Relaxed structures from a DFT study of H2 adsorbed on hydroxylated monoclinic ZrO2(-111), with 4.5 bridging OH per nm²

They can include metastable forms and reference structures, such as a clean host or a free molecule. Learned potentials proposed many of the starting structures, and made any amorphous part.

A slab (H14O78Zr36), relaxed in r2SCAN+rVV10 with the first 45 atoms held:
128
Lattice="11.9703 0 0 -4.9808 11.1149 0 0 0 27" pbc="T T F"
H 0.136 2.003 5.001
H 6.455 5.707 5.001
H 0.808 9.414 5
H 7.439 2.711 5.131
H 1.79 6.416 5.131
H -3.862 10.115 5.135
O -0.314 2.757 5.399
O 6.005 6.461 5.4
O 0.357 10.167 5.4
O 7.946 3.331 5.665
O 2.297 7.037 5.664
O -3.355 10.739 5.665
O 10.665 0.424 6.316
O 5.014 4.129 6.315
O -0.636 7.834 6.316
O 4.149 0.677 6.63
O 8.146 0.699 6.563
Zr 9.684 2.355 6.648
O -1.501 4.382 6.631
O 2.496 4.404 6.561
Zr 4.033 6.059 6.648
O -3.155 8.109 6.562
O 4.819 8.087 6.63
Zr -1.617 9.764 6.647
Zr 3.741 2.632 7.046
Zr -1.91 6.337 7.046
Zr 4.411 10.042 7.046
Zr 6.226 0.108 7.101
Zr 0.575 3.813 7.1
Zr 6.894 7.518 7.101
O 1.75 2.014 7.175
O 8.07 5.719 7.178
O 2.42 9.424 7.178
Zr 0.501 0.4 7.405
Zr 6.821 4.106 7.405
Zr 1.17 7.811 7.405
O 5.89 2.14 7.743
O 0.24 5.845 7.743
O 6.559 9.55 7.743
O -0.659 2.231 8.026
O 5.661 5.936 8.027
O 0.011 9.641 8.027
O 8.57 3.07 8.241
O 2.919 6.775 8.241
O -2.731 10.48 8.24
O 3.797 3.012 8.988
O -1.853 6.719 8.987
O 4.466 10.424 8.99
O 6.687 0.196 9.32
O 1.036 3.9 9.317
O 7.354 7.606 9.318
O 0.241 0.315 9.546
O 6.561 4.019 9.546
O 0.911 7.725 9.546
Zr 5.563 2.03 9.844
Zr -0.088 5.735 9.844
Zr 6.228 9.442 9.848
O 4.247 0.464 10.01
O -1.405 4.169 10.008
O 4.915 7.873 10.011
Zr -0.283 2.34 10.17
Zr 6.036 6.045 10.169
Zr 0.387 9.751 10.171
Zr 8.62 3.558 10.261
Zr 2.968 7.261 10.262
Zr -2.681 10.966 10.261
O 9.743 1.727 10.421
O 4.091 5.43 10.419
O -1.558 9.136 10.42
Zr 8.428 0.157 10.591
Zr 2.774 3.864 10.585
Zr -2.877 7.569 10.583
O 1.778 1.875 10.884
O 8.095 5.582 10.882
O 2.446 9.284 10.887
O 7.304 1.995 11.114
O 1.651 5.698 11.112
O -3.998 9.405 11.11
O 4.54 2.88 11.441
O -1.111 6.585 11.44
O 5.207 10.287 11.448
O -0.22 2.845 12.193
O 6.093 6.539 12.196
O 0.443 10.246 12.198
O 8.995 3.67 12.393
O 3.345 7.363 12.395
O -2.302 11.072 12.394
O 8.093 0.047 12.697
O 2.446 3.753 12.691
O -3.204 7.46 12.687
Zr 1.527 1.779 13.021
Zr 7.846 5.488 13.022
Zr 2.197 9.189 13.025
O 0.268 0.177 13.24
Zr 7.766 2.088 13.323
O 6.59 3.884 13.257
Zr 2.116 5.789 13.327
O 0.938 7.587 13.255
Zr -3.537 9.495 13.323
Zr 4.601 3.259 13.379
Zr -1.05 6.968 13.378
Zr 5.271 10.673 13.394
O 9.84 1.528 13.768
Zr -1.349 3.549 13.779
O 4.189 5.219 13.797
Zr 4.97 7.243 13.786
O -1.463 8.926 13.798
Zr -0.681 10.95 13.787
O 5.843 1.494 13.869
O 0.193 5.197 13.868
O 6.517 8.896 13.864
O 3.323 1.762 14.117
O -2.327 5.472 14.117
O 3.995 9.166 14.116
O 0.382 2.553 14.766
O 6.713 6.267 14.765
O 1.062 9.973 14.765
O 8.659 3.134 15.031
O 2.998 6.841 15.031
O -2.661 10.55 15.028
H 0.891 3.174 15.297
H 7.224 6.895 15.286
H 1.57 10.603 15.286
H 1.867 0.188 15.426
H 8.207 3.884 15.435
H 2.544 7.593 15.428
H 10.735 0.266 15.832
H 5.811 10.639 15.935

A slab (H14O78Zr36), relaxed in r2SCAN+rVV10 with the first 45 atoms held:
128
Lattice="11.9703 0 0 -4.9808 11.1149 0 0 0 27" pbc="T T F"
H 0.136 2.003 5.001
H 6.455 5.707 5.001
H 0.808 9.414 5
H 7.439 2.711 5.131
H 1.79 6.416 5.131
H -3.862 10.115 5.135
O -0.314 2.757 5.399
O 6.005 6.461 5.4
O 0.357 10.167 5.4
O 7.946 3.331 5.665
O 2.297 7.037 5.664
O -3.355 10.739 5.665
O 10.665 0.424 6.316
O 5.014 4.129 6.315
O -0.636 7.834 6.316
O 4.149 0.677 6.63
O 8.146 0.699 6.563
Zr 9.684 2.355 6.648
O -1.501 4.382 6.631
O 2.496 4.404 6.561
Zr 4.033 6.059 6.648
O -3.155 8.109 6.562
O 4.819 8.087 6.63
Zr -1.617 9.764 6.647
Zr 3.741 2.632 7.046
Zr -1.91 6.337 7.046
Zr 4.411 10.042 7.046
Zr 6.226 0.108 7.101
Zr 0.575 3.813 7.1
Zr 6.894 7.518 7.101
O 1.75 2.014 7.175
O 8.07 5.719 7.178
O 2.42 9.424 7.178
Zr 0.501 0.4 7.405
Zr 6.821 4.106 7.405
Zr 1.17 7.811 7.405
O 5.89 2.14 7.743
O 0.24 5.845 7.743
O 6.559 9.55 7.743
O -0.659 2.231 8.026
O 5.661 5.936 8.027
O 0.011 9.641 8.027
O 8.57 3.07 8.241
O 2.919 6.775 8.241
O -2.731 10.48 8.24
O 3.797 3.012 8.988
O -1.853 6.719 8.987
O 4.466 10.424 8.99
O 6.687 0.196 9.32
O 1.036 3.9 9.317
O 7.354 7.607 9.318
O 0.241 0.315 9.546
O 6.561 4.019 9.546
O 0.911 7.725 9.546
Zr 5.563 2.03 9.844
Zr -0.088 5.735 9.844
Zr 6.228 9.442 9.848
O 4.247 0.464 10.01
O -1.405 4.169 10.008
O 4.915 7.873 10.011
Zr -0.283 2.34 10.17
Zr 6.036 6.045 10.169
Zr 0.387 9.751 10.171
Zr 8.62 3.558 10.261
Zr 2.968 7.261 10.262
Zr -2.681 10.966 10.261
O 9.743 1.727 10.421
O 4.091 5.43 10.419
O -1.558 9.136 10.42
Zr 8.428 0.157 10.591
Zr 2.774 3.864 10.585
Zr -2.877 7.569 10.583
O 1.777 1.875 10.884
O 8.095 5.582 10.881
O 2.446 9.284 10.887
O 7.304 1.995 11.114
O 1.651 5.698 11.112
O -3.998 9.405 11.11
O 4.54 2.88 11.441
O -1.111 6.585 11.44
O 5.207 10.287 11.448
O -0.22 2.845 12.193
O 6.093 6.539 12.196
O 0.443 10.246 12.198
O 8.994 3.67 12.393
O 3.345 7.363 12.395
O -2.302 11.072 12.394
O 8.093 0.047 12.697
O 2.446 3.753 12.691
O -3.204 7.459 12.687
Zr 1.527 1.779 13.022
Zr 7.846 5.488 13.022
Zr 2.197 9.189 13.025
O 0.268 0.177 13.24
Zr 7.765 2.088 13.323
O 6.59 3.884 13.257
Zr 2.115 5.789 13.327
O 0.938 7.587 13.255
Zr -3.537 9.495 13.323
Zr 4.601 3.259 13.379
Zr -1.05 6.968 13.378
Zr 5.271 10.673 13.394
O 9.84 1.528 13.768
Zr -1.349 3.549 13.779
O 4.189 5.219 13.797
Zr 4.97 7.243 13.786
O -1.463 8.926 13.798
Zr -0.681 10.95 13.787
O 5.843 1.493 13.869
O 0.193 5.197 13.868
O 6.517 8.896 13.864
O 3.323 1.762 14.118
O -2.327 5.472 14.117
O 3.995 9.166 14.116
O 0.382 2.553 14.766
O 6.713 6.267 14.765
O 1.062 9.973 14.765
O 8.658 3.134 15.031
O 2.997 6.841 15.031
O -2.661 10.55 15.028
H 0.892 3.173 15.298
H 7.224 6.896 15.284
H 1.571 10.603 15.286
H 1.866 0.187 15.425
H 8.206 3.884 15.435
H 2.543 7.593 15.429
H 10.735 0.265 15.831
H 5.809 10.637 15.934
